Relaxed structures: amorphous Ge77Ga23 oxide

A learned potential made each cell by melting and quenching, and DFT then relaxed it at 0 K.

A cell of the glass, with its volume free (Ga8Ge27O66), relaxed in r2SCAN+rVV10:
101
Lattice="11.6161 0 0 0 11.6161 0 0 0 11.6161" pbc="T T T"
Ge 2.911 2.536 0.533
O 7.235 1.443 0.71
O 9.673 2.74 0.703
O 2.878 4.414 0.701
O 7.091 10.237 0.875
Ge 8.188 11.587 0.863
O 4.606 2.458 1.039
O 7.929 5.14 0.968
O 1.746 1.587 1.32
O 6.185 7.777 1.388
Ge 8.993 3.957 1.75
O 5.409 5.225 1.843
Ge 6.846 6.214 1.863
O 0.142 10.603 1.993
Ge 6.319 9.352 2.179
O 9.087 0.259 2.323
Ge 3.783 4.905 2.274
Ga 1.245 0.319 2.503
O 10.334 4.85 2.46
O 4.82 10.135 2.64
O 1.16 8.152 2.684
O 9.922 8.523 2.876
O 8.165 3.058 3.015
O 3.055 6.243 3.122
Ge 11.493 9.287 3.081
O 1.288 3.854 3.335
O 7.825 6.561 3.272
Ge 8.296 1.36 3.439
O 3.86 3.518 3.357
O 7.32 9.316 3.62
O 2.594 11.266 3.727
O 6.744 0.604 3.793
Ge 11.355 4.566 3.84
Ge 8.541 8.067 3.829
Ge 1.671 6.999 3.894
O 0.489 1.124 3.99
Ge 4.159 10.568 4.222
O 0.229 6.148 4.409
Ge 2.547 3.546 4.526
O 0 9.692 4.816
O 9.063 1.212 4.979
Ga 10.756 1.782 5.117
O 10.787 3.602 5.145
O 4.549 9.132 5.173
O 4.627 0.25 5.335
Ga 1.672 0.52 5.35
Ge 6.186 0.995 5.412
O 6.248 2.74 5.435
O 2.14 7.844 5.364
O 7.536 5.138 5.471
O 8.727 7.794 5.548
O 2.494 2.189 5.679
O 2.726 4.741 5.815
Ge 1.275 9.244 5.957
Ge 7.643 6.652 6.346
O 2.281 10.651 6.25
Ge 7.286 3.709 6.433
O 5.957 7.099 6.43
O 11.612 0.829 6.467
Ge 5.159 8.618 6.732
O 6.948 0.722 6.979
O 8.869 3.45 7.185
Ga 2.656 3.624 7.241
O 6.551 9.548 7.309
O 0.675 9.035 7.6
O 6.313 4.171 7.838
O 0.953 3.096 7.903
O 8.369 6.305 7.914
O 3.869 8.261 7.885
Ge 7.32 10.958 7.97
Ga 0.191 1.456 8.13
O 3.974 2.626 8.095
O 10.952 5.354 8.172
O 9.073 10.917 8.173
Ge 9.243 4.829 8.281
O 1.602 0.349 8.686
Ge 1.163 10.183 8.834
O 4.342 11.33 8.751
O 2.275 4.983 8.885
Ge 5.326 3.446 9.039
Ge 0.586 4.486 9.005
Ga 3.284 1.118 9.127
O 10.468 1.476 9.431
Ge 3.592 8.329 9.637
Ge 9.905 11.361 9.647
O 6.935 11.053 9.685
O 8.955 4.166 9.849
O 11.321 10.381 9.761
O 5.957 2.092 9.943
O 2.355 9.558 9.91
O 4.902 4.681 10.147
Ge 5.267 10.694 10.099
O 2.857 2.333 10.43
O 5.053 8.995 10.361
Ga 3.246 5.25 10.506
Ga 10.156 3.058 10.635
O 0.213 3.841 10.555
O 3.087 7.025 10.641
O 9.359 11.316 11.258
O 4.79 0.056 11.472
Ge 5.674 1.579 11.61

A cell of the glass, with its volume free (Ga8Ge27O66), relaxed in r2SCAN+rVV10:
101
Lattice="11.4133 0 0 0 11.4133 0 0 0 11.4133" pbc="T T T"
Ga 6.658 5.145 0.102
O 0.758 1.931 0.373
Ge 10.873 3.091 0.467
O 5.481 0.942 0.616
Ge 3.912 3.985 0.597
O 2.554 5.071 0.742
Ga 11.214 6.347 0.684
Ga 8.295 7.556 0.673
Ge 0.748 0.222 0.843
O 6.591 6.967 1.093
O 11.256 4.605 1.151
O 8.659 9.194 1.226
O 3.847 7.597 1.306
O 9.603 2.471 1.5
O 7.879 4.413 1.496
O 5.332 4.716 1.487
O 1.081 7.297 1.512
O 2.297 11.11 1.452
O 9.588 6.665 1.736
O 7.902 0.269 1.758
Ge 2.569 6.469 1.787
O 3.751 2.762 1.934
Ge 5.392 7.857 2.016
O 10.853 11.355 2.017
O 5.984 9.504 2.1
Ge 5.071 1.635 2.182
Ge 9.439 0.942 2.253
Ge 7.651 10.046 2.379
Ge 8.918 5.274 2.6
Ga 6.346 4.161 2.933
O 6.398 2.362 3.04
Ge 2.927 11.017 3.074
O 4.497 0.346 3.206
O 2.766 5.912 3.454
O 7.42 5.691 3.552
O 3.137 9.344 3.568
O 10 4.617 3.76
O 5.238 7.443 3.778
O 9.152 1.469 3.952
O 0.1 2.613 4.023
O 8.183 10.19 4.04
O 1.738 0.394 4.08
O 2.919 3.059 4.533
O 5.212 4.734 4.504
Ge 9.885 3.055 4.617
Ge 3.417 4.726 4.562
Ge 1.542 2.001 4.74
Ge 4.309 8.686 4.715
Ga 6.427 6.13 5.024
Ga 8.163 0.276 5.123
O 5.507 9.864 5.1
O 8.241 3.39 5.401
O 6.627 0.816 5.947
O 3.28 8.214 6.034
O 3.681 0.388 6.08
O 2.894 5.309 6.12
O 10.326 8.871 6.193
O 5.982 7.385 6.269
Ge 5.32 11.16 6.252
O 9.512 0.368 6.423
O 7.835 5.739 6.411
O 1.262 1.646 6.457
O 10.407 3.209 6.471
Ge 8.69 4.225 6.928
Ge 2.798 6.815 6.989
Ge 2.375 0.528 7.223
Ga 0.491 8.923 7.191
Ge 9.958 1.706 7.407
O 1.201 7.314 7.454
Ge 9.285 9.127 7.562
O 7.793 10 7.649
Ge 6.901 6.874 7.687
O 1.356 10.536 7.711
O 5.094 10.423 7.845
O 8.491 2.673 8.097
O 4.184 3.607 8.213
O 8.698 7.504 8.225
O 9.568 4.991 8.309
O 6.361 5.354 8.378
O 3.707 6.502 8.447
O 10.617 9.453 8.691
Ge 6.384 9.684 8.739
O 2.819 1.101 8.795
O 10.861 1.233 8.784
Ge 4.701 5.137 8.91
O 6.233 7.974 8.943
Ga 0.115 11.016 9.193
O 5.617 1.391 9.287
Ge 4.076 2.222 9.301
Ge 9.434 6.293 9.433
Ge 8.42 2.817 9.958
O 6.56 10.34 10.343
O 8.164 1.147 10.447
O 10.002 3.431 10.381
O 7.026 3.685 10.412
O 10.783 6.82 10.357
O 8.119 6.351 10.644
Ge 6.475 0.665 10.654
O 4.853 5.15 10.65
O 3.456 2.798 10.792
O 0.55 10.646 10.859

A cell of the glass, with its volume free (Ga8Ge27O66), relaxed in r2SCAN+rVV10:
101
Lattice="11.3058 0 0 0 11.3058 0 0 0 11.3058" pbc="T T T"
Ge 2.666 11.165 0.293
O 10.176 0.143 0.393
O 8.793 2.619 0.366
Ge 9.018 7.61 0.367
O 0.013 2.514 0.481
O 4.191 0.723 0.686
Ge 7.202 3.016 0.749
O 8.276 9.139 0.828
Ge 11.06 4.214 0.914
Ge 8.574 10.833 0.855
Ge 2.472 6.967 1.206
Ge 5.296 8.599 1.252
Ge 2.751 3.749 1.426
O 6.965 4.555 1.51
O 6.25 7.087 1.495
Ga 9.923 1.766 1.631
O 1.272 4.721 1.619
Ge 5.327 5.324 1.63
O 3.635 8.232 1.562
O 3.501 5.585 1.669
O 6.486 1.712 1.754
O 1.925 10.696 1.801
O 8.931 6.788 1.926
O 4.523 3.549 2.011
O 0.98 7.375 1.957
O 5.79 10.044 2.024
O 10.017 3.935 2.316
O 8.713 0.379 2.401
O 2.275 2.318 2.396
Ge 5.335 2.237 2.971
Ge 7.482 6.811 2.991
O 10.86 1.418 3.257
O 5.568 5.899 3.405
Ge 2.147 10.18 3.494
O 4.58 0.929 3.743
Ge 1.264 1.783 3.702
Ge 0.769 7.424 3.717
O 7.232 8.387 3.748
Ga 5.146 10.512 3.72
Ga 9.685 4.995 3.819
O 0.783 9.17 3.922
O 3.663 9.535 4.036
O 7.997 5.622 4.132
O 10.758 6.424 4.142
Ga 9.49 0.44 4.208
O 6.089 3.244 4.155
O 2.329 6.844 4.293
O 1.815 0.326 4.44
O 7.99 1.373 4.723
Ge 5.392 4.727 4.738
O 9.573 10.027 4.76
O 1.129 2.989 4.977
O 3.647 4.545 5.031
O 9.674 3.85 5.316
O 6.354 10.466 5.282
Ge 7.045 8.752 5.453
Ge 2.615 5.822 5.675
O 5.668 7.774 5.884
Ge 7.055 0.773 6.028
Ge 11.038 2.933 6.027
O 10.447 1.213 6.063
O 11.254 7.992 6.204
Ge 9.968 9.179 6.224
O 6.124 4.861 6.304
O 1.052 5.363 6.346
O 5.812 1.837 6.631
O 8.332 8.535 6.586
O 3.377 6.637 7.022
Ge 11.208 6.477 7.124
Ga 9.123 4.323 7.229
O 9.537 6.067 7.283
O 8.053 0.242 7.367
Ge 6.105 3.437 7.391
Ge 4.868 7.428 7.401
Ge 9.791 0.484 7.6
O 10.787 3.509 7.633
O 10.466 10.178 7.579
O 7.74 3.465 7.998
O 4.447 9.012 8.09
O 4.731 3.664 8.42
O 5.838 6.557 8.516
O 0.584 6.873 8.675
O 10.165 1.293 9.047
O 5.211 11.287 9.553
Ge 4.538 9.678 9.665
Ga 4.562 3.855 10.18
Ga 6.319 6.771 10.218
Ge 0.325 6.719 10.362
O 1.648 0.666 10.476
Ga 11.219 1.111 10.474
O 8.085 6.81 10.454
O 5.994 2.588 10.722
O 5.549 8.545 10.745
O 3.118 9.717 10.662
O 2.023 6.771 10.841
O 10.725 5.266 10.875
O 3.015 3.464 11.03
O 5.264 5.406 11.038
O 10.601 7.988 11.016
O 7.309 0.126 11.108
Ge 5.698 0.792 11.067

A cell of the glass, with its volume free (Ga8Ge27O66), relaxed in r2SCAN+rVV10:
101
Lattice="11.1205 0 0 0 11.1205 0 0 0 11.1205" pbc="T T T"
Ga 3.369 5.446 0.016
O 6.341 8.845 0.012
O 4.143 7.169 0.08
O 6.949 4.038 0.201
Ge 0.649 7.057 0.199
O 1.831 8.22 0.625
O 8.719 9.93 0.581
Ge 1.031 0.042 0.816
O 5.637 0.345 1.056
O 10.935 1.335 1.165
O 4.654 2.902 1.411
O 8.398 5.922 1.369
Ge 5.778 9.768 1.37
O 9.011 2.917 1.631
Ge 7.827 4.276 1.679
O 0.169 6.322 1.73
Ga 3.163 7.606 1.742
O 3.275 5.693 1.87
O 4.2 9.233 2.065
Ge 4.864 1.399 2.27
Ge 8.603 9.558 2.265
Ge 9.692 6.509 2.379
O 1.27 10.392 2.367
O 3.333 0.717 2.66
Ga 9.909 1.654 2.709
O 6.916 9.483 2.731
O 9.598 8.223 2.774
O 1.221 3.868 2.982
Ge 2.879 10.156 3.119
O 6.986 4.143 3.182
Ga 2.872 4.574 3.299
O 9.31 11.007 3.283
O 2.406 8.214 3.393
O 6.124 1.278 3.484
O 9.688 5.198 3.593
O 4.037 3.322 3.978
Ge 11.036 4.101 4.068
O 10.274 2.518 4.243
O 7.791 6.809 4.485
Ga 7.551 5.008 4.658
O 2.852 5.671 4.752
O 3.224 10.371 4.825
Ge 2.807 7.358 4.931
Ge 6.2 0.794 5.152
Ge 9.143 10.938 5.163
O 4.471 7.863 5.256
O 8.935 9.25 5.403
O 7.914 0.993 5.463
Ge 4.624 3.406 5.595
O 0.297 4.869 5.601
O 5.957 10.253 5.63
Ge 4.401 9.511 5.838
O 6.122 4.344 5.853
Ge 8.257 7.714 5.878
O 10.522 0.352 6.055
O 5.139 1.784 6.092
O 1.697 7.956 6.142
O 8.598 4.479 6.158
O 1.496 1.892 6.693
Ge 10.202 4.95 6.856
O 6.881 7.845 6.923
O 3.599 3.794 6.972
O 9.463 6.879 6.959
Ge 10.938 1.676 7.172
Ga 7.234 3.876 7.362
O 3.655 9.534 7.408
O 10.317 3.258 7.592
Ge 1.975 8.804 7.676
Ge 2.655 2.594 7.812
O 7.515 2.191 7.897
O 0.16 8.852 8.014
O 11.04 5.623 8.303
Ge 6.714 6.929 8.428
O 3.63 1.332 8.538
O 7.091 5.249 8.527
O 1.709 10.478 8.611
O 5.063 7.304 8.703
Ga 9.854 7.709 8.682
O 10.707 0.921 8.756
O 2.445 7.761 9.022
O 1.777 3.327 9.137
O 9.315 9.608 9.087
Ge 10.977 10.322 9.118
O 6.914 10.657 9.193
Ge 7.204 1.265 9.343
Ge 0.559 4.496 9.504
O 7.928 7.715 9.455
Ge 3.042 0.064 9.567
Ge 4 8.177 9.748
O 5.695 1.905 9.963
O 4.303 4.298 10.169
Ge 7.816 9.458 10.177
O 4.073 9.894 10.158
O 10.373 7.281 10.385
O 8.496 1.308 10.491
O 10.455 3.923 10.554
O 1.553 5.604 10.581
O 0.181 10.125 10.836
O 2.353 0.778 11.035
Ge 5.424 3.258 10.982
Ga 9.797 2.351 11.056

A cell of the glass, with its volume free (Ga8Ge27O66), relaxed in r2SCAN+rVV10:
101
Lattice="11.2646 0 0 0 11.2646 0 0 0 11.2646" pbc="T T T"
Ge 9.984 5.46 0.151
O 3.582 5.706 0.394
Ga 0.383 9.453 0.38
Ge 6.187 10.694 0.494
Ge 10.028 0.837 0.723
O 6.283 9.023 0.736
O 5.531 2.739 0.797
Ge 3.165 11.122 0.994
O 2.244 9.515 1.081
O 11.022 6.45 1.157
O 8.725 4.97 1.277
O 6.2 6.33 1.295
O 8.683 7.955 1.293
O 0.026 1.76 1.461
O 1.586 4.132 1.549
Ge 7 7.829 1.733
Ge 2.833 5.284 1.898
O 9.119 11.153 1.908
O 6.341 0.34 1.999
Ge 6.553 2.088 2.035
O 11.222 8.97 2.127
Ge 10.158 7.614 2.198
O 8.196 2.473 2.432
Ge 0.516 3.09 2.442
Ge 2.635 8.491 2.542
O 3.272 0.5 2.574
O 2.219 6.795 2.585
O 4.336 8.924 2.618
O 3.922 4.528 3.03
Ge 9.135 4.977 3.009
O 10.49 3.885 3.305
O 6.71 8.094 3.446
O 9.629 6.617 3.544
Ge 9.156 11.175 3.642
O 5.957 2.712 3.653
O 1.425 2.416 3.783
O 8.962 9.453 4.02
O 2.03 9.106 4.062
O 10.673 0.501 4.231
O 7.928 4.607 4.175
Ge 5.238 8.785 4.195
Ga 7.842 2.777 4.299
Ge 4.451 3.47 4.304
Ga 3.429 0.437 4.382
O 7.916 0.81 4.554
O 4.188 7.489 4.85
Ge 0.627 1.447 5.009
O 4.533 10.32 5.001
O 3.778 2.098 5.056
O 0.165 7.644 5.211
O 1.889 0.313 5.506
Ge 1.842 8.105 5.493
Ge 8.211 8.991 5.541
O 4.748 4.619 5.612
O 6.445 9.014 5.705
O 10.272 5.054 5.941
Ge 4.193 6.196 6.038
O 8.509 2.677 6.133
Ge 10.325 6.757 6.212
O 8.75 7.49 6.25
O 0.1 2.479 6.299
O 2.372 6.448 6.273
Ga 7.895 0.851 6.551
O 8.677 10.348 6.568
Ge 9.992 3.489 6.684
Ga 5.436 10.345 6.743
O 6.158 0.687 6.935
O 2.259 9.035 6.872
Ga 1.774 10.761 7.269
O 5.016 6.609 7.488
O 0.032 10.94 7.484
O 11.091 7.087 7.866
Ga 1.677 6.512 8.158
O 4.868 9.44 8.177
Ga 9.755 10.492 8.165
O 8.776 0.853 8.34
O 2.938 0.342 8.37
O 9.985 3.666 8.405
O 1.413 4.799 8.585
Ge 4.466 7.842 8.662
O 9.15 8.99 8.965
O 2.831 7.459 9.12
O 0.958 2.148 9.294
Ge 0.259 3.728 9.294
O 6.64 2.373 9.377
Ge 10.238 7.746 9.402
Ge 2.524 1.446 9.635
Ge 7.901 1.269 9.8
O 3.754 2.69 9.844
O 9.394 6.335 10.004
O 5.707 4.772 10.118
O 5.375 7.499 10.114
Ge 5.367 3.088 10.333
O 0.376 8.226 10.292
O 7.269 11.041 10.447
O 10.945 4.109 10.899
O 8.989 1.884 11.022
O 10.727 10.872 10.961
Ge 5.213 6.104 11.127
O 2.107 0.713 11.191
O 4.555 11.012 11.214

A cell of the glass, with its volume free (Ga8Ge26O64), relaxed in r2SCAN+rVV10:
98
Lattice="11.2583 0 0 0 11.2583 0 0 0 11.2583" pbc="T T T"
O 2.863 4.145 0.174
Ge 8.013 7.412 0.244
O 1.007 2.26 0.295
Ge 0.9 3.988 0.271
O 2.431 6.839 0.698
Ga 3.948 5.86 0.822
O 11.193 7.635 0.92
O 7.054 6.073 0.952
O 7.687 3.23 1.099
O 4.878 7.706 1.182
Ge 9.555 9.851 1.2
O 9.318 0.32 1.532
O 8.295 8.625 1.485
O 0.787 4.676 1.869
Ge 7.757 4.787 1.938
O 2.158 9.252 1.887
O 9.37 5.461 2.179
Ge 3.841 8.755 2.171
Ge 0.695 8.397 2.33
O 4.412 5.125 2.418
O 10.05 2.805 2.509
O 10.705 9.6 2.535
Ge 10.613 4.411 2.842
O 4.742 10.149 2.78
Ge 9.843 1.138 2.991
O 7.184 4.199 3.454
O 0.8 7.261 3.648
O 3.69 7.717 3.588
O 0.114 0.767 3.724
Ge 4.332 6.121 3.842
O 8.465 1.035 4.05
O 4.814 1.286 4.349
O 2.53 10.767 4.264
Ge 4.262 10.888 4.298
O 10.878 4.87 4.505
O 5.842 6.261 4.743
Ge 0.999 11.141 4.934
Ge 6.802 4.824 5.04
Ge 11.213 6.527 4.978
O 3.232 5.555 5.124
O 0.308 9.584 5.424
Ge 8.445 0.508 5.708
O 9.817 7.413 5.664
O 5.87 3.541 5.768
O 8.828 10.057 5.795
O 4.936 10.185 5.793
Ge 5.507 1.845 5.877
O 8.213 5.166 5.965
O 2.937 8.462 6.126
O 6.82 0.724 6.225
O 1.143 1.027 6.264
Ge 2.651 6.741 6.261
O 0.951 6.476 6.409
O 9.536 1.578 6.602
Ge 10.232 9.331 6.563
Ge 8.888 6.461 6.98
O 4.332 1.697 7.149
Ge 4.16 9.276 7.064
Ge 11.043 1.137 7.37
O 7.572 7.462 7.435
O 3.411 6.715 7.849
O 10.791 10.686 7.813
O 9.92 5.467 7.958
O 10.118 8.369 8.031
O 5.918 5.067 8.128
O 6.99 2.241 8.199
O 3.177 10.363 8.165
O 5.29 8.706 8.287
Ga 7.175 8.853 8.494
O 7.932 10.524 8.456
Ga 4.225 0.64 8.588
O 0.17 2.087 8.749
O 3.291 4.145 8.734
Ge 4.325 5.556 8.703
Ge 6.537 3.698 9.02
Ge 7.248 0.715 9.134
Ga 10.83 9.518 9.374
O 5.647 0.28 9.655
Ga 9.856 5.279 9.74
O 1.156 8.226 9.673
O 3.056 1.563 9.802
O 8.038 4.176 9.814
Ga 2.44 9.634 9.807
Ga 1.14 1.279 10.059
O 1.009 10.734 10.101
Ge 3.641 3.192 10.167
O 8.451 1.312 10.32
O 5.389 3.303 10.342
O 0.601 5.412 10.331
O 4.606 6.301 10.293
O 6.895 8.225 10.313
O 9.288 6.825 10.5
Ga 5.059 8.176 10.592
O 9.687 9.737 10.739
O 3.855 9.487 10.844
O 10.206 3.792 10.936
Ge 8.667 2.906 10.973
Ge 1.045 7.02 10.981
